Relaxed structures: Pm-3m CsBr(100) on F-43m InP(100)

2 cells of CsBr(100) on 2 of InP(100), with [01-1] along [001]; the film is strained by −2.5% and −2.5% in the plane and +1.5% along its normal. The learned potential PET-MAD placed the film on the substrate, for up to three pairs of terminations. DFT then relaxed up to 6 Å on each side of the interface, with the rest of the substrate held and the rest of the film rigid, and the same atoms of each slab alone.

The interface (10 Br, 10 Cs, 16 In and 16 P atoms), relaxed in r2SCAN+rVV10:
52
Lattice="4.162 4.162 0 -4.162 4.162 0 0 0 60.48" pbc="T T F"
P 0.004 6.188 7.577
In -1.606 6.25 9.4
In 1.603 6.253 9.41
P -2.086 4.17 10.811
P 2.081 4.167 10.808
In -0.003 0.025 12.306
In -0.002 4.137 12.302
P 0 2.081 13.771
P 0 6.243 13.771
In -2.081 2.081 15.242
In 2.081 2.081 15.242
P -2.081 4.162 16.714
P 2.081 4.162 16.714
In 0 0 18.185
In 0 4.162 18.185
P 0 2.081 19.657
P 0 6.243 19.657
In -2.081 2.081 21.128
In 2.081 2.081 21.128
P -2.081 4.162 22.6
P 2.081 4.162 22.6
In 0 0 24.071
In 0 4.162 24.071
P 0 2.081 25.543
P 0 6.243 25.543
In -2.065 6.246 27.011
In 2.063 6.244 27.013
P -2.087 4.162 28.489
P 2.078 4.163 28.491
In -0.005 0.333 29.924
In -0.006 3.836 29.925
Br -0.003 6.243 31.424
P 0.005 2.082 31.656
Cs -2.085 4.165 33.711
Cs 2.075 4.184 33.707
Br -0.012 6.247 35.84
Br -0.009 2.084 35.899
Cs -2.098 4.167 38.038
Cs 2.064 4.167 38.038
Br -0.017 2.086 40.205
Br -0.017 6.248 40.205
Cs -2.098 4.167 42.373
Cs 2.064 4.167 42.373
Br -0.017 2.086 44.54
Br -0.017 6.248 44.54
Cs -2.098 4.167 46.707
Cs 2.064 4.167 46.707
Br -0.022 2.087 48.788
Br -0.02 6.248 48.925
Cs -2.099 4.166 51.034
Cs 2.07 4.175 51.038
Br -0.012 2.097 52.903

The strained slab of Pm-3m CsBr(100) alone (10 Br and 10 Cs atoms), relaxed in r2SCAN+rVV10:
20
Lattice="4.162 4.162 0 -4.162 4.162 0 0 0 34.56" pbc="T T F"
Br -0.022 6.246 6.781
Cs -2.101 4.165 8.61
Cs 2.071 4.175 8.606
Br -0.013 2.09 10.696
Br -0.017 6.249 10.871
Cs -2.098 4.167 12.948
Cs 2.064 4.167 12.948
Br -0.017 2.086 15.116
Br -0.017 6.248 15.116
Cs -2.098 4.167 17.283
Cs 2.064 4.167 17.283
Br -0.017 2.086 19.451
Br -0.017 6.248 19.451
Cs -2.098 4.167 21.618
Cs 2.064 4.167 21.618
Br -0.022 2.087 23.698
Br -0.02 6.248 23.835
Cs -2.099 4.166 25.945
Cs 2.07 4.175 25.949
Br -0.012 2.097 27.814

The interface (10 Br, 10 Cs, 16 In and 16 P atoms), relaxed in r2SCAN+rVV10:
52
Lattice="4.162 4.162 0 -4.162 4.162 0 0 0 57.6" pbc="T T F"
In -0.001 0.005 6.589
P 0.001 2.387 6.796
P 0.001 5.946 6.794
In -2.08 6.242 8.349
In 2.078 6.242 8.35
P -2.088 4.161 9.837
P 2.088 4.16 9.838
In 0 0 11.301
In 0 4.162 11.301
P 0 2.081 12.772
P 0 6.243 12.772
In -2.081 2.081 14.244
In 2.081 2.081 14.244
P -2.081 4.162 15.715
P 2.081 4.162 15.715
In 0 0 17.187
In 0 4.162 17.187
P 0 2.081 18.658
P 0 6.243 18.658
In -2.081 2.081 20.13
In 2.081 2.081 20.13
P -2.081 4.162 21.601
P 2.081 4.162 21.601
In 0 0 23.073
In 0 4.162 23.073
P -0.001 2.091 24.538
P -0.001 6.236 24.552
In -2.086 6.232 26.032
In 2.084 6.232 26.032
P -2.385 4.168 27.585
P 2.383 4.168 27.585
In -0.001 4.057 27.853
Br 0.001 2.252 30.067
Cs -2.128 4.292 31.748
Cs 2.115 4.307 31.731
Br -0.013 6.372 33.844
Br -0.01 2.232 34.024
Cs -2.093 4.31 36.091
Cs 2.069 4.31 36.091
Br -0.012 2.229 38.258
Br -0.012 6.391 38.258
Cs -2.093 4.31 40.426
Cs 2.069 4.31 40.426
Br -0.012 2.229 42.593
Br -0.012 6.391 42.593
Cs -2.093 4.31 44.761
Cs 2.069 4.31 44.761
Br -0.018 6.393 46.841
Br -0.015 2.228 46.978
Cs -2.088 4.318 49.091
Cs 2.067 4.309 49.087
Br -0.007 6.402 50.956

The interface (10 Br, 10 Cs, 16 In and 16 P atoms), relaxed in r2SCAN+rVV10:
52
Lattice="4.162 4.162 0 -4.162 4.162 0 0 0 60.48" pbc="T T F"
In -0.001 0.005 7.648
P 0.001 2.387 7.855
P 0.001 5.946 7.853
In -2.08 6.242 9.408
In 2.078 6.242 9.409
P -2.088 4.161 10.896
P 2.088 4.16 10.896
In 0 0 12.36
In 0 4.162 12.36
P 0 2.081 13.831
P 0 6.243 13.831
In -2.081 2.081 15.303
In 2.081 2.081 15.303
P -2.081 4.162 16.774
P 2.081 4.162 16.774
In 0 0 18.246
In 0 4.162 18.246
P 0 2.081 19.717
P 0 6.243 19.717
In -2.081 2.081 21.189
In 2.081 2.081 21.189
P -2.081 4.162 22.66
P 2.081 4.162 22.66
In 0 0 24.132
In 0 4.162 24.132
P 0 2.083 25.602
P 0 6.243 25.608
In -2.077 2.083 27.092
In 2.075 2.084 27.092
P -2.363 4.163 28.648
P 2.362 4.163 28.65
In -0.001 4.208 29.054
Cs 0.006 0.935 31.786
Br -2.049 3.08 33.499
Br 2.06 3.08 33.499
Cs 0.005 5.182 35.563
Cs 0.005 1.009 35.786
Br -2.076 3.096 37.849
Br 2.086 3.096 37.849
Cs 0.005 1.015 40.017
Cs 0.005 5.177 40.017
Br -2.076 3.096 42.184
Br 2.086 3.096 42.184
Cs 0.005 1.015 44.351
Cs 0.005 5.177 44.351
Br -2.076 3.096 46.519
Br 2.086 3.096 46.519
Cs 0.007 5.174 48.598
Cs 0.006 1.014 48.777
Br -2.077 3.096 50.867
Br 2.093 3.093 50.865
Cs 0.009 5.17 52.689

The strained slab of Pm-3m CsBr(100) alone (10 Br and 10 Cs atoms), relaxed in r2SCAN+rVV10:
20
Lattice="4.162 4.162 0 -4.162 4.162 0 0 0 34.56" pbc="T T F"
Cs 0.008 1.034 6.845
Br -2.073 3.117 8.591
Br 2.087 3.117 8.591
Cs 0.006 5.199 10.663
Cs 0.006 1.037 10.886
Br -2.077 3.12 12.949
Br 2.085 3.12 12.949
Cs 0.004 1.039 15.117
Cs 0.004 5.201 15.117
Br -2.077 3.12 17.284
Br 2.085 3.12 17.284
Cs 0.004 1.039 19.451
Cs 0.004 5.201 19.451
Br -2.077 3.12 21.619
Br 2.085 3.12 21.619
Cs 0.007 5.198 23.698
Cs 0.005 1.038 23.877
Br -2.077 3.12 25.968
Br 2.093 3.117 25.965
Cs 0.009 5.193 27.789
